Relaxed structures from a DFT study of Cl on an inner site of N in free-standing monolayer MoSi2N4

They can include metastable forms and reference structures, such as a clean host or a free molecule. Learned potentials proposed many of the starting structures, and made any amorphous part.

A slab (ClMo36N143Si72, charge +2), relaxed in HSE06:
252
Lattice="17.2989 0 0 -8.6494 14.9813 0 0 0 23" pbc="T T F"
N 1.444 0.831 7.92
N 4.33 0.83 7.92
N 7.209 0.833 7.93
N 10.09 0.833 7.93
N 12.969 0.83 7.92
N 15.855 0.831 7.92
N 0 3.332 7.92
N 2.886 3.331 7.92
N 5.767 3.33 7.932
N 8.649 3.33 7.932
N 11.532 3.33 7.932
N 14.412 3.331 7.92
N -1.442 5.832 7.92
N 1.442 5.832 7.92
N 4.326 5.826 7.932
N 7.208 5.826 7.932
N 10.091 5.826 7.932
N 12.973 5.826 7.932
N -2.884 8.324 7.93
N 0 8.325 7.929
N 2.884 8.324 7.93
N 5.767 8.323 7.932
N 8.649 8.323 7.932
N 11.532 8.323 7.932
N -4.324 10.819 7.93
N -1.442 10.82 7.928
N 1.441 10.82 7.928
N 4.324 10.819 7.93
N 7.208 10.819 7.932
N 10.091 10.819 7.932
N -5.762 13.313 7.92
N -2.881 13.316 7.929
N 0 13.317 7.928
N 2.881 13.316 7.929
N 5.761 13.313 7.92
N 8.649 13.313 7.92
Si 0 1.665 8.395
Si 2.891 1.664 8.385
Si 5.771 1.665 8.411
Si 8.649 1.666 8.414
Si 11.528 1.665 8.411
Si 14.407 1.664 8.385
Si -1.445 4.169 8.385
Si 1.445 4.169 8.385
Si 4.329 4.164 8.413
Si 7.21 4.163 8.416
Si 10.089 4.163 8.416
Si 12.969 4.164 8.413
Si -2.886 6.662 8.411
Si 0 6.663 8.407
Si 2.886 6.662 8.411
Si 5.769 6.659 8.416
Si 8.649 6.658 8.416
Si 11.53 6.659 8.416
Si -4.326 9.155 8.414
Si -1.442 9.157 8.412
Si 1.442 9.157 8.412
Si 4.326 9.155 8.414
Si 7.208 9.153 8.416
Si 10.09 9.153 8.416
Si -5.765 11.648 8.411
Si 5.764 11.648 8.411
Si 8.649 11.647 8.413
Si -2.882 11.651 8.412
Si 0 11.652 8.412
Si 2.882 11.651 8.412
Si -7.204 14.142 8.385
Si -4.32 14.147 8.407
Si -1.44 14.149 8.412
Si 1.44 14.149 8.412
Si 4.32 14.147 8.407
Si 7.203 14.142 8.385
N 0 1.665 10.138
N 2.906 1.669 10.134
N 14.393 1.669 10.134
N -1.457 4.179 10.134
N 1.457 4.179 10.134
N -7.2 14.127 10.134
N 7.2 14.127 10.134
N 5.769 1.666 10.154
N 8.649 1.666 10.155
N 11.53 1.666 10.154
N 4.327 4.163 10.158
N 7.208 4.163 10.157
N 10.091 4.163 10.157
N 12.972 4.163 10.158
N -2.886 6.66 10.154
N 0 6.656 10.151
N 2.886 6.66 10.154
N 5.768 6.658 10.157
N 8.649 6.658 10.157
N 11.531 6.658 10.157
N -4.326 9.154 10.155
N -1.442 9.155 10.153
N 1.442 9.155 10.153
N 4.326 9.154 10.155
N 7.209 9.154 10.157
N 10.09 9.154 10.157
N -5.766 11.649 10.154
N 5.766 11.649 10.154
N 8.649 11.649 10.158
N -2.884 11.652 10.153
N 0 11.652 10.153
N 2.884 11.652 10.153
N -1.442 14.15 10.153
N 1.442 14.15 10.153
N -4.327 14.15 10.151
N 4.327 14.15 10.151
Mo 1.5 2.531 11.331
Mo 15.798 2.531 11.331
Mo 8.649 14.913 11.331
Mo 2.883 0 11.379
Mo 5.768 0 11.382
Mo 8.649 0 11.384
Mo 11.531 0 11.382
Mo 14.416 0 11.379
Mo 4.336 2.496 11.389
Mo 7.21 2.498 11.386
Mo 10.088 2.498 11.386
Mo 12.963 2.496 11.389
Mo -2.888 5.004 11.389
Mo 0 4.994 11.379
Mo 2.888 5.004 11.389
Mo 5.769 4.995 11.388
Mo 8.649 4.995 11.388
Mo 11.53 4.995 11.388
Mo -4.327 7.492 11.386
Mo -1.443 7.492 11.382
Mo 1.442 7.492 11.382
Mo 4.327 7.492 11.386
Mo 7.208 7.49 11.388
Mo 10.09 7.49 11.388
Mo -5.766 9.985 11.386
Mo -2.883 9.987 11.384
Mo 0 9.988 11.383
Mo 2.883 9.987 11.384
Mo 5.766 9.985 11.386
Mo 8.649 9.985 11.388
Mo -7.201 12.475 11.389
Mo -4.324 12.483 11.382
Mo -1.442 12.484 11.383
Mo 1.441 12.484 11.383
Mo 4.324 12.483 11.382
Mo 7.201 12.475 11.389
N 2.877 1.663 12.624
N 5.77 1.663 12.616
N 8.649 1.665 12.616
N 11.529 1.663 12.616
N 14.422 1.663 12.624
N -1.437 4.157 12.625
N 1.437 4.157 12.624
N 4.325 4.162 12.62
N 7.208 4.162 12.619
N 10.09 4.162 12.619
N 12.974 4.162 12.62
N -2.884 6.662 12.616
N 0 6.653 12.61
N 2.884 6.662 12.616
N 5.766 6.659 12.619
N 8.649 6.658 12.62
N 11.532 6.659 12.619
N -4.325 9.155 12.616
N -1.442 9.154 12.614
N 1.441 9.154 12.614
N 4.325 9.155 12.616
N 7.208 9.155 12.619
N 10.091 9.155 12.619
N -5.763 11.65 12.616
N 5.763 11.65 12.616
N -2.884 11.653 12.614
N 0 11.652 12.613
N 2.884 11.653 12.614
N 8.649 11.652 12.62
N -1.443 14.149 12.614
N 1.442 14.149 12.614
N -7.209 14.156 12.625
N -4.329 14.152 12.61
N 4.329 14.152 12.61
N 7.209 14.156 12.624
Cl 0 1.665 12.816
Si 0 6.668 14.347
Si -4.317 14.144 14.347
Si 4.317 14.144 14.347
Si 2.906 1.675 14.37
Si 5.777 1.666 14.353
Si 8.649 1.665 14.355
Si 11.522 1.666 14.353
Si 14.392 1.675 14.37
Si -1.462 4.177 14.37
Si 1.462 4.177 14.37
Si 4.338 4.169 14.357
Si 7.212 4.164 14.357
Si 10.087 4.164 14.357
Si 12.961 4.169 14.357
Si -2.89 6.667 14.353
Si 2.889 6.667 14.353
Si 5.77 6.661 14.357
Si 8.649 6.658 14.358
Si 11.529 6.661 14.357
Si -4.325 9.155 14.355
Si -1.442 9.158 14.351
Si 1.442 9.158 14.351
Si 4.325 9.155 14.355
Si 7.208 9.151 14.357
Si 10.091 9.151 14.357
Si -5.762 11.642 14.353
Si 5.762 11.642 14.353
Si 8.649 11.637 14.357
Si -2.881 11.65 14.351
Si 0 11.652 14.351
Si 2.881 11.65 14.351
Si -7.205 14.124 14.37
Si -1.439 14.148 14.351
Si 1.439 14.148 14.351
Si 7.205 14.124 14.37
N 4.328 0.83 14.839
N 7.209 0.831 14.842
N 10.09 0.831 14.842
N 12.971 0.83 14.839
N 5.767 3.328 14.844
N 8.649 3.328 14.844
N 11.531 3.328 14.844
N -1.442 5.83 14.839
N 1.441 5.83 14.839
N 4.324 5.828 14.844
N 7.208 5.826 14.846
N 10.091 5.826 14.846
N 12.975 5.828 14.844
N -2.883 8.325 14.842
N 0 8.323 14.837
N 2.882 8.325 14.842
N 5.765 8.323 14.844
N 8.649 8.323 14.846
N 11.533 8.324 14.844
N -4.323 10.82 14.842
N -1.441 10.82 14.839
N 1.441 10.82 14.839
N 4.323 10.82 14.842
N 7.206 10.819 14.844
N 10.093 10.82 14.844
N -5.763 13.315 14.839
N -2.883 13.317 14.837
N 0 13.316 14.839
N 2.883 13.317 14.837
N 5.763 13.315 14.839
N 2.885 3.33 14.857
N 14.413 3.33 14.857
N 8.649 13.314 14.857
N 1.465 0.819 14.984
N 15.834 0.819 14.984
N 0 3.356 14.984
Si 0 1.665 15.08

A slab (ClMo36N143Si72, charge +1, net moment 1 μB), relaxed in HSE06:
252
Lattice="17.2989 0 0 -8.6494 14.9813 0 0 0 23" pbc="T T F"
N 1.443 0.831 7.665
N 4.329 0.831 7.664
N 7.209 0.833 7.672
N 10.09 0.833 7.672
N 12.97 0.831 7.664
N 15.856 0.831 7.665
N 0 3.331 7.665
N 2.886 3.331 7.664
N 5.767 3.33 7.674
N 8.649 3.33 7.674
N 11.532 3.33 7.674
N 14.413 3.331 7.664
N -1.442 5.831 7.664
N 1.442 5.831 7.664
N 4.325 5.826 7.674
N 7.208 5.826 7.674
N 10.091 5.826 7.674
N 12.973 5.826 7.674
N -2.884 8.324 7.672
N 0 8.324 7.671
N 2.884 8.324 7.672
N 5.767 8.323 7.674
N 8.649 8.323 7.674
N 11.532 8.323 7.674
N -4.325 10.819 7.672
N -1.442 10.82 7.671
N 1.441 10.82 7.671
N 4.324 10.819 7.672
N 7.208 10.819 7.674
N 10.091 10.819 7.674
N -5.763 13.314 7.664
N -2.882 13.316 7.671
N 0 13.317 7.671
N 2.882 13.316 7.671
N 5.763 13.314 7.664
N 8.649 13.314 7.664
Si 2.889 1.664 8.142
Si 14.41 1.664 8.142
Si -1.444 4.167 8.142
Si 1.444 4.167 8.142
Si -7.205 14.144 8.142
Si 7.204 14.144 8.142
Si 0 1.665 8.153
Si 5.769 1.665 8.161
Si 8.649 1.665 8.163
Si 11.529 1.665 8.161
Si 4.328 4.163 8.164
Si 7.209 4.163 8.165
Si 10.09 4.163 8.165
Si 12.971 4.163 8.164
Si -2.885 6.661 8.161
Si 0 6.662 8.158
Si 2.885 6.661 8.161
Si 5.768 6.659 8.165
Si 8.649 6.658 8.165
Si 11.531 6.659 8.165
Si -4.326 9.155 8.163
Si -1.442 9.156 8.162
Si 1.442 9.156 8.162
Si 4.325 9.155 8.163
Si 7.208 9.154 8.165
Si 10.09 9.154 8.165
Si -5.765 11.649 8.161
Si 5.765 11.649 8.161
Si 8.649 11.648 8.164
Si -2.882 11.651 8.162
Si 0 11.652 8.162
Si 2.882 11.651 8.161
Si -4.322 14.147 8.158
Si -1.44 14.149 8.162
Si 1.44 14.149 8.161
Si 4.322 14.147 8.158
N 0 1.665 9.891
N 2.901 1.667 9.884
N 5.768 1.666 9.899
N 8.649 1.666 9.9
N 11.531 1.666 9.899
N 14.397 1.667 9.884
N -1.453 4.176 9.884
N 1.453 4.176 9.884
N 4.326 4.162 9.904
N 7.208 4.163 9.902
N 10.091 4.163 9.902
N 12.973 4.162 9.904
N -2.885 6.66 9.899
N 0 6.656 9.897
N 2.885 6.66 9.899
N 5.767 6.658 9.902
N 8.649 6.658 9.902
N 11.531 6.658 9.902
N -4.326 9.155 9.9
N -1.442 9.155 9.899
N 1.442 9.155 9.899
N 4.325 9.155 9.9
N 7.209 9.155 9.902
N 10.09 9.155 9.902
N -5.766 11.65 9.899
N -2.884 11.652 9.899
N 0 11.652 9.899
N 2.883 11.652 9.899
N 5.766 11.65 9.899
N 8.649 11.651 9.904
N -7.201 14.132 9.884
N -1.442 14.149 9.899
N 1.441 14.149 9.899
N 7.201 14.132 9.884
N -4.327 14.15 9.897
N 4.326 14.15 9.897
Mo 2.882 0.001 11.127
Mo 5.767 0 11.128
Mo 8.649 0 11.13
Mo 11.531 0 11.128
Mo 14.417 0.001 11.127
Mo 1.489 2.525 11.089
Mo 4.332 2.495 11.135
Mo 7.209 2.498 11.131
Mo 10.089 2.498 11.131
Mo 12.966 2.495 11.135
Mo 15.809 2.525 11.089
Mo -2.886 5.001 11.135
Mo 0 4.992 11.127
Mo 2.885 5.001 11.135
Mo 5.767 4.994 11.134
Mo 8.649 4.994 11.133
Mo 11.532 4.994 11.134
Mo -4.326 7.492 11.131
Mo -1.442 7.492 11.128
Mo 1.442 7.492 11.128
Mo 4.326 7.492 11.131
Mo 7.208 7.49 11.133
Mo 10.09 7.49 11.133
Mo -5.766 9.986 11.131
Mo -2.883 9.988 11.13
Mo 0 9.988 11.129
Mo 2.883 9.988 11.13
Mo 5.766 9.986 11.131
Mo 8.649 9.987 11.134
Mo -7.203 12.479 11.135
Mo -4.324 12.484 11.128
Mo -1.442 12.484 11.129
Mo 1.441 12.484 11.129
Mo 4.324 12.484 11.128
Mo 7.202 12.479 11.135
Mo 8.649 14.926 11.089
N 2.878 1.664 12.369
N 5.769 1.664 12.36
N 8.649 1.665 12.361
N 11.529 1.664 12.36
N 14.421 1.664 12.369
N -1.439 4.157 12.369
N 1.439 4.157 12.369
N 4.323 4.161 12.365
N 7.208 4.161 12.364
N 10.091 4.161 12.364
N 12.975 4.161 12.365
N -2.884 6.662 12.36
N 0 6.655 12.356
N 2.884 6.662 12.36
N 5.766 6.659 12.364
N 8.649 6.658 12.365
N 11.533 6.658 12.364
N -4.325 9.155 12.361
N -1.442 9.155 12.36
N 1.441 9.155 12.36
N 4.325 9.155 12.361
N 7.208 9.155 12.364
N 10.091 9.155 12.364
N -5.764 11.65 12.36
N 5.764 11.65 12.36
N -2.884 11.653 12.36
N 0 11.652 12.359
N 2.884 11.653 12.359
N 8.649 11.654 12.365
N -1.442 14.149 12.359
N 1.442 14.149 12.359
N -7.21 14.154 12.369
N -4.328 14.151 12.356
N 4.328 14.151 12.356
N 7.21 14.154 12.369
Cl 0 1.665 12.61
Si 2.871 1.663 14.125
Si 5.767 1.665 14.097
Si 8.649 1.665 14.099
Si 11.531 1.665 14.097
Si 14.428 1.663 14.125
Si -1.434 4.152 14.125
Si 1.434 4.152 14.125
Si 4.325 4.162 14.103
Si 7.208 4.162 14.101
Si 10.09 4.162 14.101
Si 12.974 4.162 14.103
Si -2.884 6.659 14.097
Si 0 6.659 14.095
Si 2.884 6.659 14.097
Si 5.767 6.659 14.101
Si 8.649 6.658 14.102
Si 11.532 6.659 14.101
Si -4.325 9.155 14.099
Si -1.442 9.156 14.096
Si 1.442 9.156 14.096
Si 4.325 9.155 14.099
Si 7.208 9.155 14.101
Si 10.091 9.155 14.101
Si -5.766 11.651 14.097
Si -2.883 11.652 14.096
Si 0 11.652 14.096
Si 2.883 11.652 14.096
Si 5.766 11.651 14.097
Si 8.649 11.652 14.103
Si -4.325 14.149 14.095
Si -1.441 14.149 14.096
Si 1.441 14.149 14.096
Si 4.324 14.149 14.095
Si -7.213 14.16 14.125
Si 7.213 14.16 14.125
N 4.324 0.833 14.583
N 7.207 0.832 14.588
N 10.091 0.832 14.588
N 12.975 0.833 14.583
N 2.88 3.327 14.604
N 5.765 3.328 14.591
N 8.649 3.329 14.591
N 11.534 3.328 14.591
N 14.419 3.327 14.604
N -1.442 5.825 14.583
N 1.442 5.825 14.583
N 4.323 5.825 14.591
N 7.207 5.826 14.593
N 10.091 5.826 14.593
N 12.976 5.825 14.591
N -2.883 8.322 14.588
N 0 8.321 14.586
N 2.883 8.323 14.588
N 5.766 8.323 14.591
N 8.649 8.324 14.593
N 11.533 8.323 14.591
N -4.325 10.82 14.588
N -1.442 10.82 14.587
N 1.442 10.82 14.587
N 4.325 10.82 14.588
N 7.208 10.822 14.591
N 10.091 10.822 14.591
N -5.768 13.317 14.583
N -2.885 13.318 14.586
N 0 13.317 14.587
N 2.884 13.318 14.585
N 5.767 13.317 14.582
N 8.649 13.32 14.604
N 1.458 0.823 14.72
N 15.84 0.823 14.72
N 0 3.349 14.721
Si 0 1.665 15.336

A slab (ClMo36N143Si72, charge +1, net moment 1 μB), relaxed in HSE06:
252
Lattice="17.2989 0 0 -8.6494 14.9813 0 0 0 23" pbc="T T F"
N 1.447 0.83 7.942
N 4.34 0.825 7.927
N 12.971 0.831 7.949
N 15.857 0.832 7.947
N 0 3.335 7.942
N 2.888 3.332 7.941
N -1.441 5.835 7.946
N 1.443 5.843 7.927
N -5.759 13.313 7.946
N 5.764 13.315 7.949
N 7.215 0.831 7.952
N 10.094 0.833 7.957
N 5.769 3.329 7.954
N 8.652 3.33 7.957
N 11.534 3.33 7.961
N 14.415 3.332 7.952
N 4.326 5.829 7.953
N 7.209 5.827 7.956
N 10.092 5.826 7.958
N 12.974 5.826 7.961
N -2.883 8.325 7.957
N 0.001 8.33 7.952
N 2.886 8.33 7.952
N 5.768 8.325 7.957
N 8.65 8.323 7.958
N 11.532 8.323 7.959
N -4.323 10.819 7.957
N -1.439 10.821 7.953
N 1.444 10.823 7.953
N 4.327 10.822 7.957
N 7.209 10.821 7.961
N 10.091 10.82 7.961
N -2.876 13.314 7.952
N 0.004 13.317 7.953
N 2.885 13.318 7.957
N 8.651 13.314 7.952
Si 0.004 1.667 8.434
Si 2.898 1.661 8.414
Si 5.773 1.663 8.437
Si 8.652 1.665 8.446
Si 11.532 1.665 8.446
Si 14.413 1.664 8.426
Si -1.441 4.17 8.426
Si 1.446 4.177 8.413
Si 4.328 4.164 8.442
Si 7.21 4.162 8.446
Si 10.091 4.163 8.449
Si -2.883 6.662 8.446
Si 0.002 6.667 8.435
Si 2.885 6.665 8.437
Si 5.768 6.66 8.446
Si 8.65 6.659 8.448
Si 11.532 6.659 8.45
Si -4.325 9.155 8.447
Si -1.441 9.159 8.444
Si 1.444 9.16 8.443
Si 4.327 9.158 8.446
Si 7.209 9.155 8.449
Si 10.091 9.154 8.45
Si -5.763 11.65 8.446
Si -2.88 11.651 8.444
Si 0.002 11.654 8.444
Si 2.884 11.653 8.445
Si 5.767 11.652 8.446
Si -7.2 14.145 8.426
Si -4.317 14.147 8.435
Si -1.437 14.149 8.443
Si 1.443 14.15 8.445
Si 4.324 14.149 8.444
Si 7.206 14.146 8.426
Si 12.973 4.163 8.451
Si 8.651 11.65 8.451
N 2.939 1.634 10.147
N 1.443 4.226 10.146
N 0.014 1.673 10.165
N 5.776 1.662 10.177
N 8.653 1.665 10.183
N 11.532 1.665 10.186
N 14.394 1.666 10.169
N -1.454 4.191 10.169
N 4.329 4.164 10.181
N 7.21 4.163 10.184
N 10.092 4.163 10.187
N 12.972 4.161 10.192
N -2.887 6.662 10.185
N -0.002 6.667 10.177
N 2.886 6.668 10.177
N 5.768 6.659 10.184
N 8.649 6.658 10.186
N 11.531 6.657 10.188
N -4.326 9.154 10.185
N -1.442 9.158 10.182
N 1.442 9.16 10.181
N 4.327 9.158 10.183
N 7.209 9.155 10.187
N 10.089 9.154 10.188
N -5.765 11.647 10.185
N -2.881 11.65 10.182
N 0.002 11.653 10.181
N 2.885 11.654 10.183
N 5.766 11.651 10.186
N 8.648 11.651 10.192
N -7.189 14.124 10.169
N -4.319 14.143 10.177
N -1.437 14.148 10.181
N 1.444 14.15 10.183
N 7.198 14.129 10.168
N 4.328 14.151 10.185
Mo 1.526 2.546 11.291
Mo 8.651 -0.001 11.413
Mo 11.531 0 11.415
Mo 14.417 0.001 11.417
Mo 4.34 2.491 11.409
Mo 7.212 2.496 11.412
Mo 10.09 2.497 11.416
Mo 12.966 2.493 11.425
Mo 15.798 2.534 11.37
Mo -2.888 5.005 11.422
Mo -0.008 5.006 11.406
Mo 2.885 5.01 11.41
Mo 5.768 4.995 11.413
Mo 8.649 4.994 11.416
Mo 11.53 4.994 11.419
Mo -4.327 7.493 11.416
Mo -1.443 7.497 11.411
Mo 1.442 7.497 11.409
Mo 4.326 7.494 11.412
Mo 7.208 7.49 11.416
Mo 10.09 7.49 11.418
Mo -5.766 9.984 11.416
Mo -2.883 9.988 11.414
Mo 0 9.99 11.412
Mo 2.883 9.989 11.413
Mo 5.766 9.986 11.416
Mo 8.649 9.985 11.419
Mo -7.201 12.474 11.422
Mo -4.32 12.48 11.411
Mo -1.439 12.484 11.412
Mo 1.442 12.485 11.413
Mo 4.324 12.484 11.415
Mo 7.2 12.479 11.425
Mo 8.651 14.911 11.37
Mo -5.76 14.968 11.406
Mo -2.878 14.979 11.409
N 2.871 1.663 12.638
N 5.772 1.662 12.641
N 8.649 1.664 12.645
N 11.527 1.662 12.648
N 1.434 4.152 12.638
N 4.322 4.16 12.64
N 7.207 4.161 12.645
N 10.089 4.161 12.649
N -2.885 6.666 12.646
N -0.002 6.662 12.639
N 2.884 6.664 12.641
N 5.765 6.658 12.645
N 8.648 6.658 12.648
N 11.531 6.658 12.649
N -4.325 9.155 12.646
N -1.441 9.157 12.644
N 1.441 9.157 12.643
N 4.324 9.156 12.645
N 7.207 9.154 12.649
N 10.09 9.154 12.649
N -5.761 11.647 12.646
N 5.761 11.649 12.648
N -2.881 11.651 12.644
N 0.001 11.653 12.644
N 2.883 11.653 12.645
N -4.323 14.145 12.639
N -1.44 14.148 12.643
N 1.442 14.149 12.645
N 4.326 14.15 12.645
N 14.423 1.659 12.669
N -1.439 4.167 12.659
N 12.972 4.161 12.652
N 8.648 11.651 12.652
N -7.202 14.149 12.659
N 7.206 14.158 12.669
Cl -0.006 1.661 12.891
Si 2.893 1.672 14.379
Si 5.769 1.664 14.375
Si 8.645 1.664 14.381
Si 11.519 1.664 14.383
Si 14.393 1.667 14.415
Si -1.462 4.174 14.402
Si 1.452 4.167 14.379
Si 4.329 4.164 14.374
Si 7.206 4.161 14.38
Si 10.085 4.162 14.384
Si 12.962 4.166 14.386
Si -2.89 6.666 14.38
Si -0.002 6.665 14.373
Si 2.884 6.661 14.375
Si 5.765 6.657 14.38
Si 8.647 6.657 14.384
Si 11.528 6.659 14.384
Si 7.205 9.15 14.384
Si -4.326 9.155 14.382
Si -1.443 9.157 14.38
Si 1.44 9.156 14.378
Si 4.322 9.152 14.381
Si 10.089 9.151 14.384
Si -5.763 11.643 14.38
Si 2.878 11.648 14.38
Si 5.759 11.641 14.383
Si 8.647 11.639 14.386
Si -2.882 11.65 14.38
Si -0.002 11.651 14.38
Si -7.207 14.125 14.402
Si -4.32 14.144 14.373
Si -1.442 14.147 14.378
Si 1.436 14.147 14.38
Si 4.313 14.142 14.38
Si 7.199 14.128 14.415
N 4.321 0.83 14.864
N 7.204 0.83 14.873
N 10.085 0.83 14.876
N 12.962 0.827 14.879
N 2.88 3.327 14.881
N 5.762 3.327 14.871
N 8.646 3.328 14.875
N 11.528 3.327 14.879
N 14.41 3.329 14.896
N -1.444 5.832 14.874
N 1.438 5.825 14.865
N 4.321 5.824 14.871
N 7.205 5.824 14.875
N 10.089 5.825 14.878
N 12.973 5.827 14.877
N -2.884 8.325 14.875
N -0.001 8.323 14.871
N 2.88 8.321 14.873
N 5.763 8.32 14.875
N 8.647 8.321 14.878
N 11.532 8.323 14.877
N -4.323 10.818 14.875
N -1.442 10.82 14.874
N 1.439 10.818 14.873
N 4.319 10.816 14.876
N 7.204 10.817 14.879
N 10.091 10.818 14.877
N -5.763 13.311 14.874
N -2.884 13.316 14.871
N -0.003 13.315 14.873
N 2.878 13.314 14.874
N 5.755 13.309 14.88
N 8.646 13.312 14.896
N 1.464 0.811 15.027
N -0.007 3.359 15.027
N 15.808 0.804 15.073
Si -0.015 1.656 15.057
